Relaxed structures: Pmmn Ag3Sn(100) on Fddd TiSi2(111)

3 cells of Ag3Sn(100) on 4 of TiSi2(111), with [010] along [01-1]; the film is strained by −0.5% and −3.1% in the plane and +2.4% along its normal. The learned potential PET-MAD placed the film on the substrate, for up to three pairs of terminations. DFT then relaxed up to 6 Å on each side of the interface, with the rest of the substrate held and the rest of the film rigid, and the same atoms of each slab alone.

The interface (45 Ag, 64 Si, 15 Sn and 32 Ti atoms), relaxed in r2SCAN+rVV10:
156
Lattice="-3.557 4.729 0 -11.912 -9.4581 0 0 0 40.32" pbc="T T F"
Si -13.074 -5.489 7.233
Si -8.318 -5.489 7.233
Si -7.118 -0.76 7.233
Si -2.362 -0.76 7.233
Si -11.777 -7.425 7.811
Si -10.578 -2.695 7.811
Si -5.821 -2.695 7.811
Si -4.622 2.034 7.811
Ti -10.65 -5.149 8.156
Ti -9.451 -0.42 8.156
Ti -4.694 -0.42 8.156
Ti -3.495 4.309 8.156
Ti -13.033 -3.191 8.956
Ti -8.276 -3.191 8.956
Ti -7.077 1.538 8.956
Ti -2.32 1.538 8.956
Si -12.987 -5.703 9.567
Si -8.231 -5.703 9.567
Si -7.031 -0.974 9.567
Si -2.275 -0.974 9.567
Si -11.823 -8.519 10.298
Si -10.624 -3.79 10.298
Si -5.867 -3.79 10.298
Si -4.668 0.939 10.298
Si -10.694 -6.29 10.57
Si -9.494 -1.561 10.57
Si -4.738 -1.561 10.57
Si -3.538 3.168 10.57
Si -13.095 -4.315 11.544
Si -8.338 -4.315 11.544
Si -7.139 0.414 11.544
Si -2.382 0.414 11.544
Ti -13.037 -6.876 11.854
Ti -11.838 -2.147 11.854
Ti -7.081 -2.147 11.854
Ti -5.882 2.582 11.854
Ti -10.671 -4.947 12.76
Ti -9.471 -0.218 12.76
Ti -4.715 -0.218 12.76
Ti -3.515 4.511 12.76
Si -10.65 -7.469 13.085
Si -9.451 -2.74 13.085
Si -4.694 -2.74 13.085
Si -3.495 1.989 13.085
Si -13.028 -5.555 14.014
Si -8.272 -5.556 14.014
Si -7.072 -0.826 14.014
Si -2.316 -0.826 14.014
Si -11.891 -3.327 14.294
Si -7.135 -3.327 14.294
Si -5.935 1.402 14.294
Si -1.179 1.402 14.294
Si -10.712 -6.143 15.223
Si -9.513 -1.414 15.223
Si -4.756 -1.414 15.223
Si -3.557 3.315 15.223
Ti -14.249 -3.936 15.548
Ti -9.492 -3.936 15.548
Ti -8.293 0.793 15.548
Ti -3.536 0.793 15.548
Ti -13.088 -6.745 16.469
Ti -11.892 -2.019 16.471
Ti -7.138 -2.009 16.462
Ti -5.935 2.717 16.456
Si -11.851 -4.564 16.744
Si -7.093 -4.563 16.741
Si -5.896 0.171 16.738
Si -1.135 0.172 16.761
Si -10.67 -7.319 17.741
Si -9.478 -2.59 17.745
Si -4.729 -2.575 17.73
Si -3.507 2.139 17.722
Si -14.295 -5.095 18.011
Si -9.537 -5.103 18.006
Si -8.349 -0.383 18.019
Si -3.594 -0.355 17.967
Si -7.13 -3.216 18.742
Si -13.032 -7.955 18.844
Si -11.855 -3.222 18.776
Si -5.964 1.516 18.764
Ti -4.744 3.697 19.318
Ti -11.879 -5.723 19.376
Ti -10.707 -0.98 19.358
Ti -5.976 -0.978 19.367
Ti -9.489 -3.841 20.213
Ti -8.319 0.945 20.159
Ti -3.611 0.91 20.175
Ti -14.298 -3.843 20.254
Si -3.606 -1.558 20.325
Si -9.519 -6.345 20.441
Si -2.347 3.073 20.381
Si -8.427 -1.503 20.585
Si -11.819 -3.65 21.107
Si -7.065 -3.487 21.069
Si -1.248 0.856 21.179
Si -5.937 1.215 21.151
Ag -4.42 2.987 22.43
Ag -10.8 -5.575 22.736
Ag -8.023 -5.166 22.821
Ag -8.398 -0.271 23.026
Sn -13.572 -5.926 23.121
Sn -9.754 -2.775 23.087
Ag -3.692 -2.315 23.107
Ag -2.732 0.528 23.216
Ag -11.819 -8.369 23.26
Ag -6.504 -2.655 23.343
Ag -12.65 -3.101 23.384
Sn -5.44 -0.035 23.424
Ag -9.392 -4.691 25.399
Ag -12.211 -4.996 25.597
Sn -6.487 -4.35 25.626
Ag -11.147 -2.308 25.649
Ag -8.24 -1.94 25.575
Sn -2.452 -1.135 25.579
Ag -7.162 0.771 25.587
Ag -4.263 1.262 25.649
Ag -1.47 1.671 25.607
Ag -3.203 4.002 25.575
Sn -10.521 -7.363 25.708
Ag -5.359 -1.636 25.741
Ag -11.772 -8.526 28.049
Sn -13.549 -6.159 28.05
Ag -10.659 -5.734 28.049
Ag -7.801 -5.373 28.049
Ag -12.446 -3.37 28.05
Sn -9.578 -3.006 28.05
Ag -6.689 -2.582 28.049
Ag -3.83 -2.22 28.049
Ag -8.475 -0.217 28.05
Sn -5.607 0.147 28.05
Ag -2.718 0.571 28.049
Ag -4.504 2.936 28.05
Sn -10.431 -7.408 30.484
Ag -12.237 -5.075 30.505
Ag -9.366 -4.647 30.515
Sn -6.46 -4.255 30.484
Ag -11.099 -2.337 30.513
Ag -8.266 -1.922 30.505
Ag -5.395 -1.494 30.515
Sn -2.49 -1.103 30.484
Ag -7.128 0.816 30.513
Ag -4.295 1.23 30.505
Ag -1.424 1.658 30.515
Ag -3.157 3.969 30.513
Ag -11.786 -8.536 32.929
Ag -10.685 -5.748 32.907
Ag -7.815 -5.384 32.929
Ag -12.446 -3.397 32.897
Ag -6.714 -2.595 32.907
Ag -3.845 -2.231 32.929
Ag -8.475 -0.244 32.897
Ag -2.743 0.557 32.907
Ag -4.505 2.909 32.897
Sn -13.56 -6.165 33.164
Sn -9.589 -3.012 33.164
Sn -5.618 0.14 33.164

The strained slab of Pmmn Ag3Sn(100) alone (45 Ag and 15 Sn atoms), relaxed in r2SCAN+rVV10:
60
Lattice="-3.557 4.729 0 -11.912 -9.4581 0 0 0 24" pbc="T T F"
Sn -13.551 -6.189 7.009
Sn -9.58 -3.037 7.008
Sn -5.609 0.116 7.008
Ag -11.791 -8.577 7.113
Ag -10.675 -5.793 7.12
Ag -7.82 -5.424 7.114
Ag -12.45 -3.425 7.128
Ag -6.704 -2.641 7.121
Ag -3.849 -2.272 7.114
Ag -8.479 -0.272 7.128
Ag -2.733 0.512 7.121
Ag -4.508 2.88 7.128
Ag -9.376 -4.7 9.543
Ag -5.404 -1.548 9.543
Ag -1.434 1.605 9.543
Sn -10.433 -7.46 9.557
Ag -12.23 -5.115 9.563
Sn -6.462 -4.308 9.557
Ag -11.112 -2.382 9.55
Ag -8.259 -1.963 9.563
Sn -2.491 -1.155 9.557
Ag -7.142 0.77 9.55
Ag -4.288 1.19 9.563
Ag -3.171 3.923 9.551
Ag -11.777 -8.564 12.003
Sn -13.554 -6.197 12.003
Ag -10.664 -5.773 12.003
Ag -7.806 -5.411 12.003
Ag -12.451 -3.408 12.003
Sn -9.583 -3.044 12.003
Ag -6.694 -2.62 12.003
Ag -3.835 -2.259 12.003
Ag -8.48 -0.256 12.003
Sn -5.612 0.108 12.003
Ag -2.723 0.532 12.003
Ag -4.509 2.897 12.003
Sn -10.436 -7.447 14.438
Sn -6.465 -4.294 14.438
Sn -2.495 -1.141 14.438
Ag -12.242 -5.113 14.458
Ag -9.371 -4.685 14.468
Ag -11.104 -2.375 14.466
Ag -8.271 -1.961 14.458
Ag -5.4 -1.533 14.468
Ag -7.133 0.777 14.466
Ag -4.301 1.192 14.458
Ag -1.429 1.62 14.468
Ag -3.162 3.93 14.466
Ag -11.791 -8.575 16.882
Ag -10.69 -5.787 16.861
Ag -7.82 -5.422 16.882
Ag -12.451 -3.435 16.851
Ag -6.719 -2.634 16.861
Ag -3.85 -2.269 16.882
Ag -8.48 -0.283 16.851
Ag -2.748 0.519 16.861
Ag -4.51 2.87 16.851
Sn -13.565 -6.204 17.118
Sn -9.594 -3.051 17.118
Sn -5.623 0.102 17.118
